Relaxed surfaces of SrSi2 (Pnma)

Miller indices refer to the conventional cell with roughly a = 8.4 Å, b = 6.5 Å, c = 11.1 Å. A slab's termination, or an adsorbate's site, needn't be the most stable one. Unless it was free, the lattice is the bulk crystal's, which may come from another functional.

A (001) slab (16 Si and 8 Sr atoms), relaxed in r2SCAN+rVV10:
24
Lattice="6.4748 0 0 0 8.5272 0 0 0 25.3369" pbc="T T F"
Sr 1.619 4.548 7.935
Si 3.668 6.88 8.199
Si 6.044 6.88 8.199
Si 4.856 4.856 8.752
Sr 4.856 1.184 9.065
Si 1.619 1.776 9.428
Si 4.856 6.694 10.293
Sr 1.619 7.198 10.901
Si 1.619 3.674 10.961
Si 0.435 1.678 11.506
Si 2.803 1.678 11.506
Sr 4.856 4.122 12.077
Sr 4.856 8.385 13.26
Si 0.435 5.941 13.831
Si 2.803 5.941 13.831
Sr 1.619 2.935 14.436
Si 1.619 7.938 14.376
Si 4.856 2.431 15.044
Si 1.619 6.039 15.909
Sr 4.856 5.447 16.272
Si 4.856 0.592 16.585
Si 3.668 2.616 17.138
Si 6.044 2.616 17.138
Sr 1.619 0.285 17.402

A (210) slab (48 Si and 24 Sr atoms), relaxed in r2SCAN+rVV10:
72
Lattice="11.0936 0 0 0 15.5051 0 0 0 26.361" pbc="T T F"
Si 3.678 6.662 7.699
Si 1.869 14.414 7.699
Si 5.776 7.562 8.226
Si 10.865 15.315 8.226
Sr 3.617 3.676 8.677
Sr 1.929 11.428 8.677
Si 1.777 0.955 8.928
Si 3.77 8.707 8.928
Si 6.753 2.986 9.242
Si 9.888 10.739 9.242
Sr 1.138 6.956 9.544
Sr 4.408 14.709 9.544
Si 4.41 6.666 10.039
Si 1.137 14.419 10.039
Sr 10.068 2.242 10.133
Sr 6.572 9.994 10.133
Si 7.161 0.881 10.243
Si 9.479 8.634 10.243
Sr 7.511 5.99 10.515
Sr 9.129 13.743 10.515
Si 5.172 2.036 10.865
Si 0.375 9.789 10.865
Si 1.585 4.209 11.121
Si 3.962 11.962 11.121
Si 7.209 2.877 11.616
Si 9.431 10.63 11.616
Si 10.53 5.109 11.774
Si 6.11 12.861 11.774
Sr 2.266 1.076 12.171
Sr 3.28 8.829 12.171
Si 1.464 6.103 12.597
Si 4.083 13.856 12.597
Sr 4.409 4.503 12.925
Sr 1.138 12.255 12.925
Si 10.292 0.754 13.012
Si 6.349 8.507 13.012
Si 0.802 3.935 13.349
Si 4.745 11.688 13.349
Sr 6.684 0.187 13.436
Sr 9.956 7.94 13.436
Si 7.011 6.339 13.764
Si 9.629 14.091 13.764
Sr 8.827 3.614 14.19
Sr 7.813 11.366 14.19
Si 4.983 7.334 14.587
Si 0.564 15.086 14.587
Si 3.885 1.812 14.745
Si 1.662 9.565 14.745
Si 9.508 0.481 15.24
Si 7.132 8.233 15.24
Si 5.922 2.654 15.496
Si 10.719 10.406 15.496
Sr 1.964 6.452 15.846
Sr 3.582 14.205 15.846
Si 3.932 3.809 16.118
Si 1.614 11.561 16.118
Sr 1.026 2.448 16.228
Sr 4.521 10.201 16.228
Si 9.957 5.776 16.322
Si 6.684 13.529 16.322
Sr 6.685 5.486 16.817
Sr 9.955 13.238 16.817
Si 4.341 1.704 17.119
Si 1.206 9.456 17.119
Si 9.316 3.735 17.433
Si 7.324 11.488 17.433
Sr 7.476 1.014 17.684
Sr 9.164 8.766 17.684
Si 0.229 4.88 18.135
Si 5.318 12.633 18.135
Si 9.225 5.78 18.662
Si 7.416 13.533 18.662

A (010) slab (32 Si and 16 Sr atoms), relaxed in r2SCAN+rVV10:
48
Lattice="8.5272 0 0 0 11.0936 0 0 0 27.5" pbc="T T F"
Si 1.506 1.563 7.681
Si 5.77 3.983 7.681
Si 3.52 0.881 8.732
Si 7.783 4.666 8.732
Si 5.794 6.071 8.83
Si 1.53 10.569 8.83
Sr 7.121 1.358 8.903
Sr 2.857 4.189 8.903
Sr 8.51 7.716 9.128
Sr 4.246 8.924 9.128
Si 1.648 1.458 10.14
Si 5.912 4.089 10.14
Si 2.494 7.024 10.858
Si 6.758 9.616 10.858
Si 6.78 0.493 12.146
Sr 4.109 2.191 12.102
Sr 8.372 3.356 12.102
Si 2.516 5.054 12.146
Sr 5.616 6.59 12.147
Sr 1.352 10.051 12.147
Si 0.585 6.511 12.217
Si 4.848 10.13 12.217
Si 2.632 7.167 13.25
Si 6.896 9.474 13.25
Si 1.631 1.62 14.25
Si 5.895 3.927 14.25
Si 3.679 0.964 15.283
Si 7.942 4.583 15.283
Sr 7.175 1.043 15.353
Sr 2.912 4.504 15.353
Si 6.011 6.04 15.354
Sr 0.155 7.738 15.398
Sr 4.419 8.902 15.398
Si 1.747 10.6 15.354
Si 1.769 1.477 16.642
Si 6.033 4.07 16.642
Si 2.616 7.004 17.36
Si 6.879 9.636 17.36
Sr 4.281 2.169 18.372
Sr 0.018 3.377 18.372
Sr 5.67 6.905 18.597
Sr 1.407 9.735 18.597
Si 6.997 0.524 18.67
Si 2.734 5.022 18.67
Si 0.744 6.428 18.768
Si 5.007 10.213 18.768
Si 2.757 7.11 19.819
Si 7.021 9.53 19.819

A (100) slab (32 Si and 16 Sr atoms), relaxed in r2SCAN+rVV10:
48
Lattice="6.4748 0 0 0 11.0936 0 0 0 32.7007" pbc="T T F"
Sr 4.856 8.935 7.89
Si 4.856 0.936 8.417
Si 1.619 5.089 9.335
Si 0.426 7.156 9.346
Si 2.811 7.156 9.346
Sr 4.856 4.324 9.458
Si 3.626 1.526 10.376
Si 6.086 1.526 10.376
Si 4.856 10.62 10.441
Sr 1.619 10.048 10.868
Si 1.619 6.531 11.334
Sr 4.856 7.725 11.932
Sr 1.619 3.354 12.113
Si 4.856 4.578 12.695
Sr 4.856 1.054 13.405
Si 1.619 0.441 13.832
Si 0.423 9.473 13.81
Si 2.814 9.473 13.81
Si 4.856 6.005 14.63
Si 3.658 3.941 14.656
Si 6.054 3.941 14.656
Sr 1.619 6.591 14.991
Si 1.619 10.12 15.784
Sr 4.856 8.891 16.238
Sr 1.619 2.202 16.463
Si 4.856 0.973 16.917
Sr 4.856 4.503 17.71
Si 0.421 7.153 18.045
Si 2.817 7.153 18.045
Si 1.619 5.089 18.071
Si 3.66 1.62 18.891
Si 6.052 1.62 18.891
Si 4.856 10.652 18.869
Sr 1.619 10.04 19.296
Si 1.619 6.516 20.006
Sr 4.856 7.739 20.588
Sr 1.619 3.369 20.768
Si 4.856 4.562 21.367
Sr 4.856 1.045 21.833
Si 1.619 0.473 22.259
Si 0.389 9.568 22.325
Si 2.848 9.568 22.325
Sr 1.619 6.77 23.243
Si 3.664 3.937 23.355
Si 6.048 3.937 23.355
Si 4.856 6.005 23.366
Si 1.619 10.158 24.283
Sr 1.619 2.159 24.811

A (111) slab (48 Si and 24 Sr atoms), relaxed in r2SCAN+rVV10:
72
Lattice="10.7069 0 0 3.9156 12.2336 0 0 0 29.4046" pbc="T T F"
Si 12.321 6.221 8.107
Sr 13.555 9.466 8.195
Sr 4.693 5.768 8.259
Si 4.298 12.159 8.742
Si 8.739 0.428 8.762
Sr 1.851 2.872 8.85
Si 5.539 8.487 9.503
Si 4.261 0.781 9.601
Si 4.965 3.027 9.588
Sr 8.126 3.568 9.804
Si 10.8 5.457 9.786
Si 11.532 7.691 9.839
Si 7.059 6.658 10.004
Si 7.767 8.897 10.081
Si 10.237 1.367 10.444
Si 2.387 5.929 10.412
Sr 10.324 10.802 10.375
Si 13.607 11.358 10.582
Si 5.813 1.583 11.28
Si 3.551 2.271 11.383
Sr 6.054 11.373 11.389
Si 6.196 8.046 11.755
Sr 3.023 8.548 12.181
Sr 9.369 7.279 12.35
Sr 5.25 4.952 12.377
Sr 11.577 3.65 12.547
Si 8.414 4.093 12.913
Sr 8.635 0.756 13.273
Si 11.07 9.975 13.418
Si 8.777 10.657 13.46
Si 1.089 0.883 14.254
Si 12.16 6.298 14.277
Si 4.302 10.85 14.257
Sr 4.276 1.48 14.442
Si 6.959 3.299 14.624
Si 7.709 5.558 14.643
Si 2.998 4.502 14.761
Si 3.748 6.761 14.78
Sr 6.431 8.58 14.963
Si 9.253 3.761 15.127
Si 10.321 11.444 15.147
Si 9.618 9.177 15.151
Si 5.846 11.637 15.944
Si 10.343 0.085 15.986
Sr 12.779 9.304 16.131
Si 2.293 5.966 16.492
Sr 9.837 6.41 16.857
Sr 5.457 5.108 17.028
Sr 1.337 2.781 17.055
Sr 7.684 1.512 17.223
Si 4.511 2.014 17.65
Si 7.156 7.789 18.022
Sr 8.568 10.92 18.015
Si 4.894 8.477 18.125
Si 11.722 10.935 18.823
Si 8.32 4.131 18.993
Si 11.177 8.693 18.961
Sr 4.298 11.492 19.03
Si 2.94 1.163 19.323
Si 3.648 3.402 19.401
Si 9.882 2.369 19.565
Si 10.614 4.603 19.618
Sr 2.581 6.492 19.601
Si 5.742 7.033 19.816
Si 6.446 9.279 19.803
Si 5.168 1.573 19.902
Sr 8.856 7.188 20.554
Si 12.675 9.631 20.643
Si 10.324 10.134 20.663
Sr 6.014 4.292 21.145
Sr 7.859 0.594 21.21
Si 9.093 3.839 21.298
